Relaxed point defects in Zr4ON3 (Cmmm)

Each is one defect in a periodic cell, named by the atoms that it adds and removes. Nearby atoms may have rearranged, and its site needn't be the most stable one. Unless it was free, the lattice is the bulk crystal's, which may come from another functional.

One Zr vacancy (N27O9Zr35), relaxed in r2SCAN:
71
Lattice="0 9.1894 -3.2521 0 0 -9.7563 -9.722 4.5947 0" pbc="T T T"
Zr -3.23 6.813 -11.389
O -9.697 9.19 -11.378
N -6.496 9.187 -11.39
O -3.23 9.189 -11.387
N -0.038 9.192 -11.359
Zr -6.516 11.451 -11.416
Zr -9.687 11.611 -11.431
N -1.617 2.288 -9.753
Zr -4.808 4.594 -9.755
Zr -1.715 4.597 -9.764
N -4.862 6.889 -9.756
N -1.604 6.891 -9.772
N -8.124 6.983 -9.758
Zr -4.982 9.188 -9.77
Zr -7.993 9.26 -9.754
N -8.102 11.533 -9.758
Zr -1.572 9.19 -9.656
Zr -9.693 6.774 -8.179
Zr -6.523 6.933 -8.163
Zr -3.234 2.372 -8.132
N -3.251 4.586 -8.144
Zr -3.247 6.807 -8.127
Zr -0.002 6.988 -8.13
O -9.706 9.196 -8.138
N -6.48 9.169 -8.134
O -3.34 9.185 -8.131
Zr -6.466 11.41 -8.13
O -6.414 4.598 -8.021
Zr -8.207 4.596 -6.568
Zr -1.569 9.189 -6.607
N -4.859 2.304 -6.514
N -1.595 2.3 -6.528
Zr -4.739 4.597 -6.49
Zr -1.714 4.592 -6.515
N -8.102 6.887 -6.498
N -4.86 6.886 -6.515
N -1.597 6.887 -6.494
Zr -7.995 9.19 -6.508
Zr -4.98 9.187 -6.496
N -8.1 11.493 -6.505
Zr -0.006 2.201 -4.879
Zr -3.221 2.375 -4.879
N -9.645 4.595 -4.879
O -6.471 4.597 -4.877
N -3.192 4.605 -4.876
Zr -3.211 6.826 -4.876
Zr -6.454 6.967 -4.886
O -9.71 9.184 -4.875
N -6.494 9.209 -4.867
O -3.228 9.194 -4.875
N -0.036 9.187 -4.901
Zr -6.522 11.447 -4.845
Zr -9.692 11.606 -4.834
Zr -4.736 4.591 -3.267
N -8.097 6.849 -3.255
Zr -1.46 9.192 -3.252
N -8.122 11.396 -3.253
N -4.86 2.298 -3.237
N -1.594 2.302 -3.231
Zr -8.206 4.594 -3.189
Zr -1.707 4.594 -3.235
N -4.864 6.884 -3.241
N -1.607 6.902 -3.249
Zr -7.989 9.122 -3.25
Zr -4.966 9.189 -3.249
O -6.413 4.589 -1.735
Zr -3.226 2.375 -1.623
N -3.26 4.593 -1.615
Zr -9.693 6.767 -1.575
Zr -6.517 6.923 -1.585
N -4.864 2.3 -0.007

One N vacancy (N26O9Zr36), relaxed in r2SCAN:
71
Lattice="0 9.1894 -3.2521 0 0 -9.7563 -9.722 4.5947 0" pbc="T T T"
N -4.86 11.48 -13.001
Zr -3.246 6.811 -11.375
N -6.472 9.188 -11.373
O -3.241 9.189 -11.382
N -0.009 9.191 -11.392
Zr -6.498 11.411 -11.381
Zr -9.706 11.562 -11.384
N -1.653 2.278 -9.756
Zr -8.143 4.58 -9.758
Zr -4.802 4.622 -9.762
Zr -1.68 4.567 -9.75
N -4.829 6.911 -9.757
N -1.622 6.898 -9.763
Zr -8.06 9.204 -9.755
Zr -4.989 9.154 -9.752
Zr -1.514 9.205 -9.751
N -8.097 11.509 -9.752
N -4.858 11.459 -9.761
Zr -0.013 2.268 -8.132
Zr -3.235 2.378 -8.138
O -6.457 4.544 -8.08
N -3.247 4.592 -8.145
O -0.019 4.649 -8.076
Zr -3.252 6.808 -8.137
Zr -6.478 6.92 -8.133
N -6.475 9.182 -8.137
O -3.246 9.191 -8.14
Zr -6.495 11.408 -8.134
Zr -9.72 11.574 -8.133
N -1.629 2.302 -6.497
Zr -8.204 4.623 -6.538
Zr -4.763 4.597 -6.495
Zr -1.719 4.597 -6.5
N -8.101 6.896 -6.474
N -4.851 6.896 -6.499
N -1.623 6.907 -6.504
Zr -8.002 9.175 -6.536
Zr -4.963 9.177 -6.504
Zr -1.518 9.202 -6.505
N -8.102 11.487 -6.504
N -4.858 11.471 -6.504
Zr -0.007 2.225 -4.878
Zr -3.254 2.383 -4.878
N -9.693 4.608 -4.877
O -6.495 4.591 -4.878
N -3.241 4.595 -4.878
Zr -3.228 6.806 -4.879
Zr -6.475 6.964 -4.878
O -9.708 9.193 -4.879
N -6.51 9.176 -4.88
O -3.235 9.188 -4.868
Zr -6.483 11.399 -4.876
Zr -9.708 11.566 -4.875
N -1.63 2.294 -3.258
Zr -4.762 4.592 -3.256
Zr -1.718 4.593 -3.262
N -8.103 6.888 -3.283
N -4.852 6.887 -3.259
Zr -4.967 9.174 -3.258
Zr -1.493 9.225 -3.256
N -8.107 11.465 -3.257
Zr -8.202 4.609 -3.221
N -1.623 6.92 -3.247
Zr -7.999 9.161 -3.218
O -6.462 4.54 -1.68
O -0.024 4.646 -1.677
N -0.006 0.007 -1.619
Zr -0.003 2.269 -1.623
Zr -3.229 2.381 -1.619
N -3.235 4.598 -1.611
Zr -6.468 6.922 -1.625
